Relaxed point defects in Li2Sc2B2TeO10 (P21/c)

Each is one defect in a periodic cell, named by the atoms that it adds and removes. Nearby atoms may have rearranged, and its site needn't be the most stable one. Unless it was free, the lattice is the bulk crystal's, which may come from another functional.

Mg in place of one Li atom (B12Li11MgO60Sc12Te6, charge +1), loosely relaxed in r2SCAN:
102
Lattice="7.2729 0 -6.1984 0 9.6434 0 9.9833 0 6.4456" pbc="T T T"
Te 7.275 0.003 -6.191
O 6.249 1.23 -5.221
O 8.903 0.378 -5.131
O 6.827 8.167 -5.087
O 6.956 3.35 -4.164
Li 9.126 3.723 -4.068
O 4.866 5.215 -4.075
O 10.624 5.198 -4.005
O 7.548 6.057 -4.019
B 8.824 0.991 -3.861
O 9.71 1.943 -3.529
Sc 5.865 1.646 -3.193
Sc 11.675 1.635 -3.096
Te 6.513 4.827 -3.062
O 5.23 9.14 -3.077
O 7.859 0.563 -2.959
Sc 7.12 7.998 -2.957
O 10.99 9.117 -3.025
O 3.349 7.729 -2.615
O 9.103 7.727 -2.536
B 4.225 8.683 -2.26
B 9.991 8.676 -2.201
O 5.491 3.596 -2.097
Li 3.895 5.936 -2.117
Li 9.658 5.93 -2.052
O 11.246 3.587 -2.016
O 8.17 4.455 -2.048
O 6.08 6.316 -1.947
O 11.808 6.294 -1.872
Li 2.59 1.128 -0.992
O 6.234 1.47 -1.013
O 4.092 9.267 -0.965
Mg 8.287 0.985 -0.889
O 11.962 1.475 -0.943
O 6.838 8.485 -0.894
O 9.847 9.316 -0.926
Li 14.114 1.116 -0.756
B 2.291 3.861 -0.834
B 8.046 3.851 -0.776
O 12.509 8.407 -0.798
O 15.606 9.27 -0.763
B 13.794 3.855 -0.659
O 8.887 2.82 -0.477
O 3.174 2.906 -0.48
O 14.673 2.901 -0.3
Sc 5.13 3.225 -0.032
Sc 10.893 3.203 0.041
O 1.298 4.306 0.008
Sc 16.641 3.203 0.13
O 7.084 4.3 0.09
O 4.478 5.333 0.074
O 10.18 5.291 0.142
Sc 0.626 6.444 0.113
Te 5.709 9.623 0.077
Te 11.497 0.004 0.169
O 12.79 4.297 0.176
O 15.961 5.34 0.239
Sc 6.395 6.432 0.202
Sc 12.114 6.435 0.279
O 2.596 6.735 0.542
O 8.351 6.75 0.648
O 14.076 6.735 0.709
B 3.474 5.782 0.904
O 4.71 1.235 1.025
B 9.205 5.765 0.99
O 7.415 0.407 1.065
O 10.433 1.228 1.094
B 14.963 5.788 1.073
Li 3.104 8.514 1.093
O 13.141 0.38 1.189
O 5.314 8.143 1.173
Li 14.646 8.522 1.193
O 11.021 8.168 1.259
Li 8.914 8.445 1.401
O 5.453 3.346 2.117
O 11.184 3.34 2.19
Li 13.338 3.724 2.336
O 9.09 5.197 2.286
O 6.034 6.055 2.267
O 11.761 6.055 2.335
B 7.296 0.979 2.373
Li 7.601 3.735 2.352
B 13.018 0.969 2.476
O 8.169 1.935 2.726
O 13.894 1.929 2.83
O 6.301 0.507 3.193
Sc 10.127 1.636 3.193
Te 4.995 4.822 3.223
O 12.021 0.521 3.308
Te 10.74 4.825 3.302
Sc 5.618 8.009 3.341
O 9.44 9.129 3.302
Sc 11.364 8.018 3.429
O 7.579 7.722 3.787
B 8.448 8.685 4.149
O 9.711 3.591 4.263
O 6.641 4.444 4.252
O 12.388 4.443 4.32
Li 8.139 5.939 4.323
O 10.296 6.304 4.415
O 10.434 1.477 5.352
O 11.026 8.423 5.496

Mg in place of one Li atom (B12Li11MgO60Sc12Te6, charge -1), loosely relaxed in r2SCAN:
102
Lattice="7.2729 0 -6.1984 0 9.6434 0 9.9833 0 6.4456" pbc="T T T"
O 8.855 0.426 -5.097
O 6.817 8.167 -5.077
O 6.926 3.302 -4.166
O 4.849 5.226 -4.099
O 7.548 6.049 -4.021
B 8.759 0.973 -3.795
O 9.638 1.878 -3.362
Li 9.448 3.722 -3.374
Sc 11.702 1.627 -3.219
Sc 5.85 1.607 -3.133
Te 6.495 4.807 -3.103
O 5.189 9.112 -3.078
O 11 9.127 -3.085
O 7.777 0.503 -2.943
Sc 7.106 7.975 -2.901
O 3.328 7.718 -2.607
O 9.138 7.737 -2.555
O 5.37 3.624 -2.172
B 4.176 8.704 -2.229
B 10.012 8.708 -2.237
O 11.168 3.631 -2.108
O 8.148 4.424 -2.053
O 6.058 6.264 -1.975
Li 3.929 6.023 -1.904
Li 9.721 6.008 -1.898
O 11.866 6.31 -1.93
O 6.245 1.549 -1.032
O 12.018 1.52 -1.002
O 4.03 9.309 -0.98
O 9.881 9.372 -0.985
B 2.241 3.951 -0.907
O 6.742 8.367 -0.924
O 12.502 8.423 -0.873
Mg 8.254 0.978 -0.818
B 8.028 3.828 -0.771
O 15.596 9.252 -0.781
O 3.11 2.992 -0.618
B 13.791 3.877 -0.649
O 8.913 2.84 -0.467
Li 2.839 1.191 -0.272
O 14.683 2.982 -0.199
Li 14.448 1.155 -0.082
Sc 5.079 3.168 -0.056
O 1.232 4.373 -0.094
Sc 10.934 3.207 0.015
O 4.47 5.313 0.031
Te 11.547 0.052 0.093
Sc 16.664 3.254 0.126
O 7.063 4.27 0.074
O 12.732 4.354 0.081
O 10.172 5.333 0.062
Sc 0.578 6.451 0.072
Sc 6.351 6.459 0.178
Sc 12.13 6.478 0.228
Te 5.639 9.601 0.195
Te 17.231 0 0.253
O 15.976 5.354 0.268
O 2.556 6.679 0.488
O 8.351 6.778 0.599
O 14.075 6.758 0.704
B 3.489 5.788 0.87
B 9.195 5.788 0.917
O 7.871 0.361 1.049
O 4.329 1.47 0.959
O 10.557 1.309 1.062
B 14.951 5.795 1.057
O 13.188 0.354 1.177
O 16.128 1.182 1.207
O 5.082 7.792 1.183
O 11.035 8.233 1.192
Li 3.12 8.352 1.226
Li 8.966 8.472 1.337
Li 14.672 8.453 1.444
O 5.505 3.34 2.1
Li 7.564 3.658 2.135
B 7.459 0.928 2.234
O 11.165 3.387 2.17
O 3.423 5.242 2.173
O 9.068 5.183 2.201
O 6.26 5.936 2.302
O 11.676 6.135 2.257
B 13.006 0.944 2.468
O 6.277 0.464 2.841
O 8.177 1.949 2.783
O 13.883 1.886 2.85
Li 13.622 3.719 2.998
O 11.979 0.491 3.233
Sc 10.142 1.669 3.191
Te 5.058 4.814 3.198
Te 10.718 4.87 3.249
Sc 5.617 8.031 3.224
O 9.476 9.147 3.316
Sc 11.353 8.055 3.404
Li 7.897 5.946 3.655
O 7.573 7.788 3.693
B 8.45 8.711 4.122
O 9.741 3.612 4.24
O 6.662 4.381 4.243
O 12.385 4.592 4.272
O 10.254 6.345 4.343
O 10.375 1.497 5.37
O 11.008 8.421 5.509

Mg in place of one Li atom (B12Li11MgO60Sc12Te6, atomic moments summing to 0.9 μB), loosely relaxed in r2SCAN:
102
Lattice="7.2729 0 -6.1984 0 9.6434 0 9.9833 0 6.4456" pbc="T T T"
O 6.156 1.189 -5.246
O 8.872 0.407 -5.114
O 6.828 8.171 -5.084
O 6.928 3.308 -4.162
O 4.855 5.229 -4.083
O 7.552 6.059 -4.024
B 8.784 0.977 -3.824
O 9.677 1.891 -3.433
Li 9.421 3.733 -3.427
Sc 5.862 1.611 -3.162
Sc 11.699 1.624 -3.161
Te 6.508 4.818 -3.1
O 5.213 9.11 -3.095
O 10.987 9.12 -3.064
O 7.809 0.53 -2.951
Sc 7.116 7.979 -2.932
O 3.338 7.722 -2.634
O 9.124 7.728 -2.547
B 4.198 8.691 -2.259
O 5.403 3.623 -2.151
B 9.997 8.695 -2.22
O 11.16 3.623 -2.105
O 8.158 4.433 -2.052
O 6.082 6.282 -1.967
Li 3.924 6.018 -1.93
Li 9.705 6.001 -1.879
O 11.848 6.31 -1.921
O 6.238 1.52 -1.022
O 11.978 1.51 -0.991
O 4.063 9.283 -0.993
O 9.866 9.349 -0.963
B 2.255 3.931 -0.871
O 6.765 8.415 -0.916
O 12.502 8.424 -0.855
Mg 8.267 0.977 -0.839
B 8.037 3.834 -0.774
O 15.601 9.254 -0.784
B 13.789 3.873 -0.674
O 8.903 2.83 -0.477
O 3.141 2.997 -0.513
Li 2.836 1.168 -0.317
O 14.684 2.979 -0.23
Li 14.443 1.153 -0.097
Sc 5.107 3.201 -0.059
O 1.239 4.37 -0.079
Sc 10.924 3.207 0.023
O 4.487 5.347 0.042
Te 11.53 0.039 0.119
Sc 16.663 3.257 0.121
O 7.071 4.28 0.076
O 12.733 4.344 0.065
O 10.165 5.322 0.077
Sc 0.584 6.448 0.069
Te 5.651 9.619 0.133
Te 17.239 0 0.24
Sc 6.379 6.457 0.174
Sc 12.132 6.459 0.239
O 15.979 5.348 0.275
O 2.57 6.707 0.489
O 8.352 6.78 0.607
O 14.074 6.747 0.706
O 4.431 1.332 0.945
B 3.479 5.794 0.869
B 9.197 5.787 0.934
O 7.694 0.366 1.033
O 10.496 1.28 1.066
B 14.955 5.791 1.063
O 13.174 0.377 1.178
O 5.166 7.954 1.153
O 11.035 8.21 1.207
Li 3.099 8.397 1.232
Li 8.946 8.485 1.348
Li 14.67 8.45 1.411
O 5.458 3.336 2.082
O 11.162 3.372 2.171
Li 7.572 3.668 2.185
O 3.401 5.247 2.169
O 9.071 5.192 2.219
B 7.391 0.946 2.27
O 6.186 5.98 2.282
O 11.705 6.1 2.273
B 13.002 0.952 2.476
O 8.169 1.938 2.756
O 6.253 0.48 2.92
O 13.891 1.882 2.865
Li 13.606 3.72 2.945
O 11.975 0.497 3.238
Sc 10.136 1.659 3.194
Te 5.029 4.819 3.195
Te 10.725 4.853 3.267
Sc 5.612 8.038 3.268
O 9.46 9.146 3.298
Sc 11.354 8.043 3.4
Li 7.915 5.947 3.692
O 7.565 7.785 3.7
B 8.446 8.711 4.119
O 9.73 3.6 4.238
O 6.652 4.38 4.21
O 12.397 4.522 4.286
O 10.28 6.333 4.354
O 10.395 1.499 5.368
O 11.012 8.42 5.492
